Relaxed point defects in SbZn2N3 (Imm2)

Each is one defect in a periodic cell, named by the atoms that it adds and removes. Nearby atoms may have rearranged, and its site needn't be the most stable one. Unless it was free, the lattice is the bulk crystal's, which may come from another functional.

One N vacancy (N26Sb9Zn18, charge -1), loosely relaxed in r2SCAN+rVV10:
53
Lattice="-4.97 -4.9775 -6.9689 4.97 -4.9775 -6.9689 -4.97 -4.9775 6.9689" pbc="T T T"
N 0.004 -8.302 -10.47
Zn 0.019 -6.859 -9.126
N -1.645 -9.956 -8.167
N -1.664 -6.631 -8.13
N 1.687 -6.612 -8.124
Zn -1.714 -8.277 -6.907
Zn -4.963 -11.624 -6.823
Zn -4.968 -8.287 -6.821
N -3.261 -11.569 -5.775
N -0.007 -8.3 -5.846
N -3.294 -5.003 -5.79
N 0.004 -4.979 -5.821
N 3.302 -4.954 -5.792
N -3.293 -8.427 -5.727
Zn -3.284 -13.186 -4.634
Zn -3.284 -6.779 -4.626
Zn 0.009 -6.719 -4.626
Sb -3.341 -10.027 -4.442
Sb -6.591 -9.882 -4.447
N -1.505 -9.961 -3.455
N -4.968 -6.629 -3.5
N -1.639 -6.631 -3.467
N 1.651 -6.626 -3.463
N -1.642 -3.327 -3.464
N 1.648 -3.323 -3.468
Sb -4.966 -4.976 -2.416
Sb -1.645 -4.979 -2.38
Sb 1.653 -4.972 -2.38
Zn -1.606 -8.261 -2.296
Zn 1.6 -8.254 -2.286
Zn -1.589 -1.701 -2.283
Zn 1.613 -1.692 -2.296
Zn -4.982 -8.073 -2.157
N -6.649 -8.319 -1.155
N -3.299 -8.3 -1.161
N -3.318 -4.98 -1.198
N 0.004 -4.98 -1.16
N -0.006 -8.276 -1.066
N 0.016 -1.68 -1.063
Sb -6.628 -9.963 -0.056
Sb -3.305 -9.946 -0.056
Zn -6.652 -6.667 0.043
Zn -3.283 -3.287 0.042
Zn -3.252 -6.655 0.062
N -4.957 -6.632 1.125
N -1.67 -6.506 1.237
N -1.703 -3.364 1.191
Sb -4.965 -4.976 2.217
Zn -4.969 -8.214 2.342
Zn -1.679 -8.153 2.34
Zn -1.679 -1.746 2.333
N -3.454 -4.974 3.512
Sb -4.965 -4.977 6.942

One Zn vacancy (N27Sb9Zn17, charge -1, atomic moments summing to 0.8 μB), loosely relaxed in r2SCAN+rVV10:
53
Lattice="-4.97 -4.9775 -6.9689 4.97 -4.9775 -6.9689 -4.97 -4.9775 6.9689" pbc="T T T"
N -0.002 -8.321 -10.408
Zn -3.327 -13.185 -9.219
Zn -3.329 -6.689 -9.23
Zn 0.001 -6.694 -9.237
N -1.658 -9.959 -8.11
N -1.654 -6.624 -8.092
N 1.655 -6.625 -8.092
Zn -4.973 -8.224 -6.91
Zn -1.66 -8.24 -6.904
Zn 1.656 -8.24 -6.904
N -3.314 -8.306 -5.765
N -0.002 -8.309 -5.764
N -3.319 -4.979 -5.802
N 0.001 -4.975 -5.792
N 3.318 -4.979 -5.8
N -3.23 -11.646 -5.73
Sb -3.312 -9.972 -4.705
Zn -6.619 -13.222 -4.589
Zn -3.323 -13.225 -4.586
Sb -0.004 -9.942 -4.647
Zn -6.625 -6.685 -4.596
Zn -3.31 -6.684 -4.595
Zn 0.001 -6.69 -4.574
N -4.971 -9.975 -3.491
N -1.667 -9.944 -3.458
N -4.968 -6.629 -3.452
N -1.664 -6.605 -3.451
N 1.668 -6.603 -3.453
N -1.671 -3.338 -3.442
N 1.669 -3.335 -3.444
Sb -4.97 -4.991 -2.351
Zn -4.973 -8.261 -2.299
Sb -1.615 -4.983 -2.317
Sb 1.614 -4.98 -2.319
Zn -1.64 -1.714 -2.26
Zn -1.647 -8.21 -2.249
N -0.001 -8.307 -1.204
N -6.612 -8.309 -1.139
N -3.333 -8.31 -1.139
N -3.314 -4.984 -1.14
N 0 -4.887 -1.145
N 0.001 -1.635 -1.105
Sb -0.002 -9.878 -0.085
Sb -6.632 -9.949 -0.033
Sb -3.305 -9.949 -0.034
Zn -6.643 -6.704 0.044
Zn -3.295 -6.706 0.046
N -1.733 -6.666 1.235
N -4.97 -6.625 1.2
N -1.661 -3.329 1.203
Sb -1.661 -4.996 2.263
Zn -4.971 -8.235 2.404
N -3.309 -4.965 3.508

One Sb vacancy (N27Sb8Zn18, charge -5), loosely relaxed in r2SCAN+rVV10:
53
Lattice="-4.97 -4.9775 -6.9689 4.97 -4.9775 -6.9689 -4.97 -4.9775 6.9689" pbc="T T T"
N -0.005 -8.301 -10.411
Sb -0.005 -9.957 -9.343
Zn -3.363 -13.213 -9.166
Zn -3.354 -6.69 -9.166
Zn 0.001 -6.689 -9.216
N -1.66 -9.957 -8.108
N -1.634 -6.609 -8.089
N 1.635 -6.616 -8.089
Zn -4.966 -11.801 -6.918
Zn -1.67 -8.218 -6.907
Zn 1.659 -8.224 -6.905
Zn -4.98 -8.113 -6.922
Sb -1.763 -4.974 -6.938
Sb 1.756 -4.98 -6.944
N -3.319 -11.599 -5.753
N -3.326 -8.309 -5.761
N -3.274 -4.974 -5.76
N -0.002 -4.982 -5.825
N 3.266 -4.98 -5.759
N -0.006 -8.328 -5.747
Sb -3.314 -9.952 -4.677
Zn -3.35 -6.598 -4.685
Zn 3.337 -6.599 -4.679
Zn -3.346 -3.355 -4.679
Zn 3.339 -3.356 -4.683
Sb -0.005 -9.958 -4.604
Zn -0.003 -6.659 -4.572
Zn -0.004 -3.303 -4.572
N -4.974 -9.958 -3.473
N -1.706 -6.629 -3.468
N 1.697 -6.62 -3.463
N -1.705 -3.341 -3.464
N 1.697 -3.331 -3.465
N -1.686 -9.966 -3.446
N -4.975 -6.634 -3.442
Sb -1.633 -4.988 -2.369
Sb 1.622 -4.974 -2.368
Zn -4.974 -8.246 -2.248
Zn -1.624 -8.245 -2.201
Zn -1.615 -1.725 -2.198
N -0.01 -8.151 -1.258
N 0.001 -1.799 -1.253
N -6.61 -8.322 -1.124
N -3.341 -8.326 -1.123
N -3.32 -4.984 -1.139
N -0.006 -4.981 -1.111
Zn -6.636 -6.715 0.063
Zn -3.306 -6.72 0.063
N -4.971 -6.612 1.223
N -1.651 -6.624 1.211
N -1.657 -3.334 1.214
Sb -1.666 -4.979 2.292
N -3.294 -4.976 3.523

One Sb vacancy (N27Sb8Zn18, charge -3, atomic moments summing to 1.4 μB), loosely relaxed in r2SCAN+rVV10:
53
Lattice="-4.97 -4.9775 -6.9689 4.97 -4.9775 -6.9689 -4.97 -4.9775 6.9689" pbc="T T T"
Zn -1.638 -11.593 -11.627
Zn -1.635 -8.324 -11.631
Zn 1.629 -8.32 -11.626
N -0.005 -8.293 -10.404
Sb -0.009 -9.956 -9.347
Zn -3.305 -13.252 -9.187
Zn -3.302 -6.677 -9.19
Zn -0.001 -6.682 -9.214
N -1.657 -9.96 -8.106
N -1.638 -6.602 -8.085
N 1.634 -6.601 -8.084
Zn -4.969 -11.76 -6.907
Zn -4.979 -8.156 -6.909
Zn -1.666 -8.215 -6.916
Zn 1.649 -8.215 -6.916
Sb -1.743 -4.979 -6.918
Sb 1.737 -4.978 -6.918
N -3.313 -11.608 -5.764
N -3.32 -8.3 -5.767
N -0.008 -8.311 -5.755
N -0.003 -4.981 -5.8
N -3.262 -4.975 -5.73
N 3.255 -4.983 -5.732
Sb -3.321 -9.953 -4.697
Sb -0.004 -9.956 -4.657
Zn -3.345 -6.61 -4.659
Zn -0.003 -6.662 -4.576
Zn -0.004 -3.297 -4.577
N -4.973 -9.958 -3.482
N -1.679 -9.956 -3.481
N -4.976 -6.642 -3.435
N -1.677 -6.636 -3.43
N 1.668 -6.648 -3.425
N -1.676 -3.311 -3.426
N 1.67 -3.322 -3.433
Sb -1.655 -4.975 -2.365
Sb 1.646 -4.982 -2.366
Zn -4.974 -8.253 -2.246
Zn -1.675 -8.26 -2.22
Zn -1.671 -1.685 -2.216
N -0.005 -8.149 -1.288
N 0 -1.808 -1.286
N -6.61 -8.335 -1.116
N -3.338 -8.334 -1.116
N -3.325 -4.98 -1.14
N -0.004 -4.982 -1.127
Zn -6.629 -6.723 0.054
Zn -3.314 -6.72 0.053
N -4.971 -6.625 1.215
N -1.658 -6.634 1.202
N -1.666 -3.326 1.202
Sb -1.654 -4.98 2.271
N -3.298 -4.986 3.486

One Sb vacancy (N27Sb8Zn18, charge -2, atomic moments summing to 2.2 μB), loosely relaxed in r2SCAN+rVV10:
53
Lattice="-4.97 -4.9775 -6.9689 4.97 -4.9775 -6.9689 -4.97 -4.9775 6.9689" pbc="T T T"
Zn -1.633 -8.302 -11.614
Zn 1.623 -8.301 -11.611
N -0.006 -8.294 -10.399
Sb -0.005 -9.957 -9.339
Zn -3.307 -13.242 -9.207
Zn -3.305 -6.67 -9.205
Zn -0.001 -6.684 -9.214
N -1.656 -9.959 -8.105
N -1.648 -6.607 -8.089
N 1.646 -6.608 -8.088
Zn -4.971 -11.748 -6.901
Zn -4.977 -8.167 -6.902
Zn -1.668 -8.219 -6.915
Zn 1.653 -8.219 -6.913
Sb -1.73 -4.978 -6.946
Sb 1.722 -4.977 -6.948
N -3.316 -11.608 -5.763
N -3.321 -8.303 -5.766
N -0.008 -8.31 -5.763
N -0.004 -4.982 -5.802
N -3.227 -4.979 -5.687
N 3.22 -4.98 -5.69
Sb -3.324 -9.955 -4.691
Sb -0.006 -9.957 -4.667
Zn -0.005 -6.67 -4.584
Zn -6.601 -6.633 -4.644
Zn -3.347 -6.634 -4.643
Zn -0.006 -3.289 -4.585
N -4.972 -9.958 -3.473
N -1.676 -9.961 -3.481
N -4.974 -6.643 -3.429
N -1.672 -6.642 -3.435
N 1.666 -6.64 -3.438
N -1.674 -3.318 -3.437
N 1.664 -3.317 -3.438
Sb -1.667 -4.979 -2.358
Sb 1.656 -4.978 -2.359
Zn -4.973 -8.252 -2.246
Zn -1.671 -8.267 -2.237
Zn -1.667 -1.693 -2.235
N -0.004 -8.137 -1.285
N -0.001 -1.817 -1.279
N -6.621 -8.329 -1.121
N -3.327 -8.328 -1.12
N -3.325 -4.981 -1.134
N -0.005 -4.98 -1.14
Zn -6.633 -6.718 0.055
Zn -3.311 -6.718 0.056
N -4.973 -6.626 1.206
N -1.658 -6.631 1.204
N -1.663 -3.326 1.204
Sb -1.651 -4.978 2.277
N -3.302 -4.98 3.485

One interstitial N atom (N28Sb9Zn18, charge +1), loosely relaxed in r2SCAN+rVV10:
55
Lattice="-4.97 -4.9775 -6.9689 4.97 -4.9775 -6.9689 -4.97 -4.9775 6.9689" pbc="T T T"
N -0.009 -8.294 -10.4
Sb 0.002 -9.927 -9.3
Zn -3.299 -13.237 -9.223
Zn -3.299 -6.682 -9.22
Zn -0.008 -6.683 -9.218
N -1.654 -9.995 -8.103
N -1.655 -6.657 -8.057
N 1.664 -6.591 -8.099
Sb -1.658 -5.022 -6.962
Zn -4.979 -11.647 -6.913
Zn -1.659 -8.285 -6.907
N -3.381 -8.395 -5.852
N 0.068 -8.395 -5.852
N -3.319 -11.645 -5.787
N -3.361 -4.961 -5.786
N 0.043 -4.962 -5.784
N 3.312 -4.949 -5.791
Zn -3.749 -6.737 -4.887
Zn 0.431 -6.735 -4.887
Sb -3.338 -10.004 -4.705
Zn -6.629 -13.189 -4.575
Zn -3.326 -13.216 -4.568
N -1.658 -6.902 -4.622
Zn -6.626 -6.661 -4.57
N -4.974 -9.956 -3.463
N -1.657 -9.988 -3.52
N -1.666 -6.949 -3.441
N -4.98 -6.621 -3.404
N 1.665 -6.622 -3.404
N -1.658 -3.279 -3.448
N 1.662 -3.317 -3.431
Zn -4.994 -8.259 -2.256
Sb 1.659 -4.951 -2.331
Sb -1.65 -4.913 -2.327
Zn -1.652 -1.689 -2.266
Zn -1.666 -8.487 -2.182
N -6.631 -8.36 -1.094
N -3.318 -8.273 -1.14
N -0.007 -8.273 -1.142
N -3.329 -4.952 -1.113
N 0.024 -4.947 -1.106
N -0.001 -1.614 -1.131
Sb -3.304 -9.916 -0.05
Sb -0.013 -9.915 -0.052
Zn -3.25 -3.254 -0.002
Zn -0.064 -3.253 0
Zn -6.623 -6.734 0.06
Zn -3.297 -6.669 0.055
N -4.959 -6.664 1.181
N -1.654 -6.608 1.201
N -1.657 -3.293 1.222
Sb -4.944 -5.025 2.265
Sb -1.656 -4.963 2.287
Zn -4.963 -8.237 2.4
N -3.309 -4.978 3.505

One interstitial N atom (N28Sb9Zn18, charge +3), loosely relaxed in r2SCAN+rVV10:
55
Lattice="-4.97 -4.9775 -6.9689 4.97 -4.9775 -6.9689 -4.97 -4.9775 6.9689" pbc="T T T"
Sb -0.005 -9.954 -13.923
Zn -1.655 -8.257 -11.539
N 0.01 -8.321 -10.395
Zn 0.086 -6.646 -9.303
Zn -3.324 -13.208 -9.202
N -1.659 -6.341 -8.368
N -1.641 -9.98 -8.168
N 1.609 -6.638 -8.02
Zn -1.616 -8.1 -7.814
Zn -4.953 -11.707 -6.859
Zn -4.991 -8.253 -6.919
Sb 1.655 -4.973 -6.947
N -1.77 -7.911 -5.8
N -3.287 -4.993 -5.785
N -0.029 -4.989 -5.777
N -3.284 -11.662 -5.735
N 3.312 -4.997 -5.746
N -2.971 -8.393 -5.556
N -0.553 -8.323 -5.519
Zn -6.621 -6.695 -4.579
Sb -3.268 -10.164 -4.495
Zn -3.276 -6.527 -4.479
Zn -0.019 -6.546 -4.494
Zn -3.277 -3.329 -4.54
Zn -0.031 -3.312 -4.538
N -4.965 -9.906 -3.476
N -4.948 -6.664 -3.467
N 1.65 -6.662 -3.468
N -1.653 -3.367 -3.35
N 1.653 -3.338 -3.428
N -1.674 -10.06 -3.25
N -1.648 -6.625 -3.33
Sb -4.914 -5.02 -2.385
Sb 1.632 -5.016 -2.387
Zn -4.966 -8.234 -2.238
Zn -1.665 -8.242 -2.158
Sb -1.634 -4.994 -2.235
Zn -1.647 -1.807 -2.119
N -3.339 -8.322 -1.08
N 0.015 -8.322 -1.083
N -6.629 -8.239 -1.131
N -3.336 -4.999 -1.057
N 0.06 -4.991 -1.048
N 0.049 -1.671 -1.043
Sb -6.624 -9.882 -0.046
Zn -3.136 -3.275 -0.032
Zn -6.623 -6.675 0.066
Zn -3.324 -6.728 0.11
N -4.995 -6.659 1.235
N -1.655 -6.652 1.221
N -1.629 -3.349 1.232
Sb -1.665 -5.015 2.296
Sb -5.064 -5.139 2.448
N -3.357 -4.907 3.471
Zn -3.404 -6.642 4.632

One interstitial N atom (N28Sb9Zn18, charge -1), loosely relaxed in r2SCAN+rVV10:
55
Lattice="-4.97 -4.9775 -6.9689 4.97 -4.9775 -6.9689 -4.97 -4.9775 6.9689" pbc="T T T"
Zn -1.715 -11.624 -11.413
Zn -1.723 -8.253 -11.436
N 0.023 -8.348 -10.424
Zn 0.057 -6.733 -9.241
Zn -3.274 -13.118 -9.125
Zn -3.295 -6.698 -9.039
Sb -3.301 -9.786 -8.891
N -1.396 -9.98 -8.035
N 1.669 -6.671 -8.033
N -1.536 -6.588 -8.044
N -3.552 -8.442 -7.128
Zn -1.117 -8.233 -6.989
Sb 1.676 -5.002 -6.956
Zn -5.017 -11.628 -6.845
N -2.878 -8.261 -6.009
N -3.297 -11.541 -5.769
N -3.309 -4.977 -5.805
N 0.052 -4.979 -5.712
N 3.303 -4.969 -5.719
N 0.227 -8.302 -5.582
Zn -3.293 -6.727 -4.704
Zn -3.331 -13.183 -4.632
Sb -6.606 -9.971 -4.557
Sb -3.251 -9.904 -4.633
Zn 0.08 -3.281 -4.471
Zn 0.149 -6.653 -4.43
N -4.899 -6.695 -3.501
N -1.667 -6.722 -3.545
N -1.684 -3.365 -3.491
N -4.952 -10.001 -3.385
N -1.594 -9.98 -3.407
N 1.663 -3.32 -3.258
N 1.708 -6.436 -3.183
Sb -1.714 -5.064 -2.46
Sb -4.91 -5.047 -2.396
Zn -1.732 -1.741 -2.319
Zn -4.932 -8.26 -2.242
Zn -1.634 -8.251 -2.247
N -0.26 -5.067 -1.167
N -3.29 -5.029 -1.162
N -0.129 -1.509 -1.176
N -3.281 -8.33 -1.084
N 0 -8.251 -1.071
N -6.563 -8.279 -1.049
Zn -0.475 -3.237 -0.188
Sb -6.571 -9.936 0.021
Sb -0.03 -9.909 -0.005
Zn -3.281 -6.702 0.105
Zn -3.23 -3.339 0.083
Zn -6.534 -6.671 0.15
N -4.896 -6.634 1.312
N -1.668 -6.632 1.31
N -1.649 -3.313 1.352
Sb -4.881 -5.002 2.425
N -3.257 -4.956 3.667

One interstitial N atom (N28Sb9Zn18, charge -3), relaxed in r2SCAN+rVV10:
55
Lattice="-4.97 -4.9775 -6.9689 4.97 -4.9775 -6.9689 -4.97 -4.9775 6.9689" pbc="T T T"
Zn 1.649 -8.273 -11.526
N -0.014 -8.331 -10.405
Sb -3.299 -9.962 -9.296
Sb -0.017 -9.962 -9.296
Zn -3.328 -6.695 -9.258
Zn 0.014 -6.697 -9.259
N -1.657 -6.597 -8.294
N -1.657 -9.978 -8.073
N 1.677 -6.59 -8.116
Zn -4.948 -11.684 -6.936
Zn 1.68 -8.196 -6.926
Zn -1.664 -8.144 -6.876
Sb -1.655 -5.129 -6.886
N -3.307 -11.665 -5.757
N -3.436 -8.422 -5.793
N 0.113 -8.426 -5.8
N 3.313 -4.956 -5.819
N -3.488 -4.812 -5.823
N 0.18 -4.795 -5.833
N -1.642 -6.602 -5.626
Sb -3.344 -10.003 -4.71
Zn -6.631 -13.222 -4.585
Zn -6.624 -6.656 -4.597
Zn -3.285 -6.654 -4.606
Zn -0.01 -6.653 -4.605
Zn 0.003 -3.291 -4.558
N -4.981 -9.97 -3.471
N -1.659 -9.971 -3.513
N -4.969 -6.627 -3.445
N 1.661 -6.627 -3.444
N -1.658 -3.356 -3.408
N 1.664 -3.351 -3.434
N -1.665 -6.58 -3.213
Zn -8.239 -8.26 -2.251
Zn -5.015 -8.258 -2.254
Zn -1.656 -8.266 -2.31
Zn -1.653 -1.705 -2.295
Sb -1.658 -4.955 -2.228
N -3.3 -8.273 -1.204
N -0.013 -8.285 -1.201
N -6.626 -8.409 -1.075
N -3.382 -4.939 -1.091
N 0.068 -4.947 -1.091
N -0.017 -1.615 -1.143
Sb -3.283 -9.89 -0.075
Sb -0.025 -9.897 -0.067
Zn -3.336 -6.699 0.035
Zn -0.028 -3.226 0.041
Zn -6.626 -6.782 0.065
N -4.976 -6.683 1.213
N -1.657 -6.619 1.184
N -1.66 -3.309 1.208
Sb -4.947 -5.021 2.26
Sb -1.658 -4.969 2.285
N -3.307 -4.989 3.494

One interstitial N atom (N28Sb9Zn18, charge +2, atomic moments summing to 0.7 μB), loosely relaxed in r2SCAN+rVV10:
55
Lattice="-4.97 -4.9775 -6.9689 4.97 -4.9775 -6.9689 -4.97 -4.9775 6.9689" pbc="T T T"
Zn -1.653 -8.258 -11.538
N 0.017 -8.329 -10.407
Zn -3.324 -13.22 -9.202
N -1.658 -6.326 -8.438
N -1.65 -9.988 -8.183
N 1.618 -6.635 -8.018
Zn -1.64 -8.092 -7.838
Zn -4.942 -11.706 -6.85
Sb -4.957 -4.985 -6.945
Sb 1.643 -4.975 -6.938
Zn -4.88 -8.257 -6.849
N -1.762 -7.918 -5.928
N -3.281 -5.012 -5.764
N -0.04 -5.003 -5.768
N 3.315 -5.003 -5.75
N -3.281 -11.649 -5.719
N -3.035 -8.333 -5.51
N -0.488 -8.283 -5.506
Sb -0.102 -10.052 -4.57
Zn -6.618 -6.713 -4.582
Sb -3.262 -10.095 -4.526
Zn -0.036 -6.595 -4.478
Zn -3.265 -3.324 -4.545
Zn -0.047 -3.308 -4.547
Zn -3.272 -6.583 -4.442
N -4.958 -9.906 -3.479
N 1.653 -6.673 -3.471
N -4.965 -6.668 -3.448
N 1.644 -3.349 -3.445
N -1.669 -10.051 -3.271
N -1.648 -6.61 -3.294
N -1.655 -3.363 -3.343
Sb -4.922 -5.024 -2.383
Sb 1.63 -5.027 -2.397
Zn -4.861 -11.629 -2.347
Zn -1.663 -8.251 -2.165
Zn -4.978 -8.243 -2.224
Sb -1.637 -4.98 -2.212
Zn -1.638 -1.791 -2.124
N -6.638 -8.259 -1.114
N -3.339 -8.323 -1.074
N 0.014 -8.327 -1.075
N -3.349 -4.988 -1.044
N 0.07 -4.988 -1.047
N 0.052 -1.685 -1.032
Sb -6.632 -9.922 -0.051
Zn -3.188 -3.265 0.013
Zn -6.629 -6.681 0.072
Zn -3.334 -6.728 0.121
N -5.002 -6.658 1.242
N -1.654 -6.649 1.221
N -1.616 -3.359 1.216
Sb -1.66 -5.01 2.307
N -3.366 -4.907 3.453
Zn -3.429 -6.64 4.607

One interstitial Zn atom (N27Sb9Zn19, charge +2), loosely relaxed in r2SCAN+rVV10:
55
Lattice="-4.97 -4.9775 -6.9689 4.97 -4.9775 -6.9689 -4.97 -4.9775 6.9689" pbc="T T T"
Zn -1.67 -8.253 -11.548
Zn 1.632 -8.278 -11.544
N -0.017 -8.334 -10.406
Sb -0.015 -9.957 -9.287
Zn -3.324 -13.253 -9.226
Zn -3.321 -6.724 -9.23
Zn -0.008 -6.721 -9.231
N -1.669 -10.018 -8.085
N -1.666 -6.645 -8.101
N 1.644 -6.623 -8.096
Zn -1.67 -8.304 -7.093
Sb -1.673 -5.006 -7.005
Zn -5.004 -11.677 -6.916
Zn -4.994 -8.208 -6.903
Zn 1.655 -8.21 -6.896
N -3.335 -11.682 -5.804
N -3.34 -4.975 -5.806
N -0.007 -4.977 -5.806
N 3.296 -4.983 -5.789
N -0.029 -8.354 -5.714
N -3.311 -8.348 -5.706
Sb -3.397 -10.093 -4.678
Zn -1.663 -7.953 -4.634
Zn -6.639 -6.688 -4.581
Zn -3.586 -6.536 -4.61
Zn 0.247 -6.525 -4.602
Zn -0.003 -3.307 -4.571
N -5.004 -9.99 -3.452
N -1.671 -9.889 -3.533
N -1.671 -3.293 -3.452
N -5.044 -6.636 -3.378
N 1.704 -6.642 -3.375
N -1.679 -6.537 -3.375
N 1.648 -3.36 -3.436
Zn -5.004 -8.272 -2.264
Sb 1.648 -4.983 -2.317
Sb -1.674 -4.889 -2.299
Zn -1.664 -1.696 -2.248
Zn -1.683 -8.155 -2.083
N -6.646 -8.357 -1.13
N -3.365 -8.305 -1.122
N 0.003 -8.303 -1.124
N -3.331 -4.965 -1.098
N -0.011 -4.962 -1.103
N -0.004 -1.643 -1.128
Sb -3.32 -9.951 -0.045
Sb -0.029 -9.949 -0.045
Zn -6.643 -6.759 0.047
Zn -3.305 -6.703 0.059
N -4.978 -6.712 1.166
N -1.668 -6.64 1.207
N -1.667 -3.326 1.217
Sb -4.913 -5.119 2.291
Sb -1.673 -4.989 2.286
N -3.309 -5.014 3.519

One interstitial Sb atom (N27Sb10Zn18, charge +5), loosely relaxed in r2SCAN+rVV10:
55
Lattice="-4.97 -4.9775 -6.9689 4.97 -4.9775 -6.9689 -4.97 -4.9775 6.9689" pbc="T T T"
N -0.077 -8.248 -10.421
Sb -0.091 -9.77 -9.192
Zn -3.334 -6.681 -9.247
Zn -0.052 -6.637 -9.231
Zn 3.303 -6.621 -9.219
N -1.753 -9.938 -8.056
N -1.707 -6.623 -8.084
N 1.622 -6.564 -8.125
Zn -1.676 -8.228 -6.991
Zn -1.736 -11.667 -6.915
Zn 1.688 -8.147 -6.921
N -3.37 -11.546 -5.778
N -3.407 -4.921 -5.777
N -0.04 -4.939 -5.834
N 3.246 -4.907 -5.819
N -0.014 -8.378 -5.746
N -3.305 -8.204 -5.603
Zn 0.526 -6.537 -4.906
Zn -3.391 -13.116 -4.55
Sb -3.379 -10.017 -4.574
Zn 3.209 -6.606 -4.628
Zn -0.042 -3.294 -4.594
Sb -3.588 -6.512 -4.544
Zn -1.262 -7.927 -4.342
N -1.631 -9.825 -3.514
N 1.595 -3.302 -3.459
N -1.713 -3.233 -3.479
N -5.029 -9.888 -3.428
N 1.644 -6.599 -3.386
N -5.141 -6.511 -3.353
N -1.983 -6.485 -3.338
Sb 1.59 -4.918 -2.352
Zn 1.588 -8.248 -2.307
Sb -1.726 -4.769 -2.266
Zn -5.115 -8.225 -2.219
Zn -1.752 -8.107 -1.953
N -6.754 -8.286 -1.117
N -3.462 -8.222 -1.143
N -0.021 -8.207 -1.129
N -3.376 -4.9 -1.08
N -0.059 -4.935 -1.125
N -0.006 -1.599 -1.129
Sb -6.646 -9.936 -0.082
Sb -3.365 -9.875 -0.095
Sb -0.113 -9.879 -0.107
Zn -0.086 -3.205 0.014
Zn -3.334 -6.647 0.058
Zn -0.061 -6.623 0.084
N -5.023 -6.73 1.115
N -1.705 -6.579 1.194
N -1.657 -3.258 1.223
Sb -4.888 -5.179 2.26
Sb -1.68 -4.938 2.28
Zn -1.735 -8.186 2.373
N -3.318 -4.979 3.504

One interstitial Sb atom (N27Sb10Zn18, charge +3), loosely relaxed in r2SCAN+rVV10:
55
Lattice="-4.97 -4.9775 -6.9689 4.97 -4.9775 -6.9689 -4.97 -4.9775 6.9689" pbc="T T T"
N -0.002 -8.248 -10.427
Sb -0.021 -9.82 -9.27
Zn -0.032 -6.623 -9.251
Zn -3.309 -13.219 -9.214
Zn -3.315 -6.656 -9.242
N -1.67 -9.932 -8.108
N -1.666 -6.572 -8.098
N 1.656 -6.542 -8.147
Zn -1.654 -8.205 -6.956
Zn -4.934 -11.594 -6.865
Zn -1.686 -11.588 -6.872
Zn 1.643 -8.155 -6.946
Sb 1.663 -5.003 -6.924
N -3.321 -8.284 -5.862
N -0.008 -8.285 -5.805
N -3.306 -4.857 -5.79
N -3.308 -11.52 -5.712
N -0.01 -4.969 -5.738
N 3.326 -4.972 -5.731
Zn -3.301 -6.577 -4.945
Sb -3.319 -9.869 -4.663
Zn 3.252 -6.685 -4.656
Zn -6.636 -13.183 -4.577
Zn -3.314 -13.134 -4.564
Zn 0.051 -6.693 -4.643
N -5.103 -9.939 -3.516
N -1.538 -9.945 -3.509
N -1.66 -3.285 -3.451
N 1.654 -3.294 -3.453
N -4.911 -6.574 -3.362
N 1.655 -6.616 -3.425
N -1.725 -6.604 -3.336
Sb -3.329 -7.869 -2.675
Zn -5.799 -8.28 -2.618
Zn -0.864 -8.317 -2.546
Sb 1.657 -4.929 -2.36
Sb -1.649 -4.858 -2.293
Zn -1.625 -1.657 -2.279
N 0.01 -4.96 -1.138
N -3.322 -4.943 -1.13
N 0.008 -1.599 -1.123
N 0.134 -8.251 -0.987
N -6.708 -8.242 -1.003
N -3.179 -8.206 -0.788
Sb -6.612 -9.932 -0.015
Sb -0.009 -9.94 -0.002
Zn -0.023 -3.233 0.019
Zn -3.316 -6.549 0.174
N -4.991 -6.644 1.17
N -1.631 -6.646 1.169
N -1.673 -3.31 1.163
Sb -4.927 -4.993 2.203
Sb -1.714 -5.002 2.196
Zn -4.968 -8.207 2.395
N -3.318 -4.957 3.475

One interstitial Sb atom (N27Sb10Zn18, charge +4, atomic moments summing to 0.7 μB), loosely relaxed in r2SCAN+rVV10:
55
Lattice="-4.97 -4.9775 -6.9689 4.97 -4.9775 -6.9689 -4.97 -4.9775 6.9689" pbc="T T T"
N -0.069 -8.266 -10.407
Sb -0.1 -9.791 -9.175
Zn -3.326 -6.676 -9.241
Zn -0.043 -6.643 -9.234
Zn 3.309 -6.622 -9.218
N -1.691 -6.602 -8.09
N 1.629 -6.559 -8.124
N -1.771 -9.928 -8.04
Zn -1.681 -8.212 -6.999
Zn -1.741 -11.67 -6.922
Zn 1.692 -8.147 -6.923
N -3.374 -11.566 -5.783
N -3.368 -4.87 -5.805
N -0.023 -4.936 -5.832
N 3.253 -4.908 -5.808
N -0.017 -8.375 -5.746
N -3.295 -8.249 -5.629
Zn 0.519 -6.544 -4.904
Sb -3.379 -10.029 -4.594
Zn 3.213 -6.604 -4.61
Sb -3.658 -6.51 -4.591
Zn -0.037 -3.291 -4.591
Zn -3.385 -13.124 -4.541
Zn -1.303 -7.916 -4.369
N -1.632 -9.827 -3.519
N 1.6 -3.301 -3.455
N -1.705 -3.239 -3.471
N -5.024 -9.898 -3.433
N 1.631 -6.592 -3.381
N -2.028 -6.486 -3.354
N -5.171 -6.519 -3.302
Zn 1.585 -8.244 -2.302
Sb 1.588 -4.914 -2.338
Sb -1.729 -4.789 -2.272
Zn -5.105 -8.234 -2.225
Zn -1.759 -8.108 -1.973
N -6.742 -8.281 -1.136
N -3.457 -8.229 -1.138
N -0.035 -8.216 -1.136
N -3.373 -4.897 -1.072
N -0.059 -4.93 -1.119
N -0.003 -1.59 -1.132
Sb -6.636 -9.916 -0.078
Sb -3.347 -9.876 -0.085
Sb -0.092 -9.88 -0.084
Zn -0.07 -3.197 0.021
Zn -3.334 -6.647 0.056
Zn -0.063 -6.628 0.078
N -5.025 -6.722 1.116
N -1.704 -6.58 1.198
N -1.658 -3.255 1.226
Sb -4.891 -5.17 2.265
Sb -1.674 -4.935 2.28
Zn -1.723 -8.188 2.384
N -3.314 -4.975 3.504
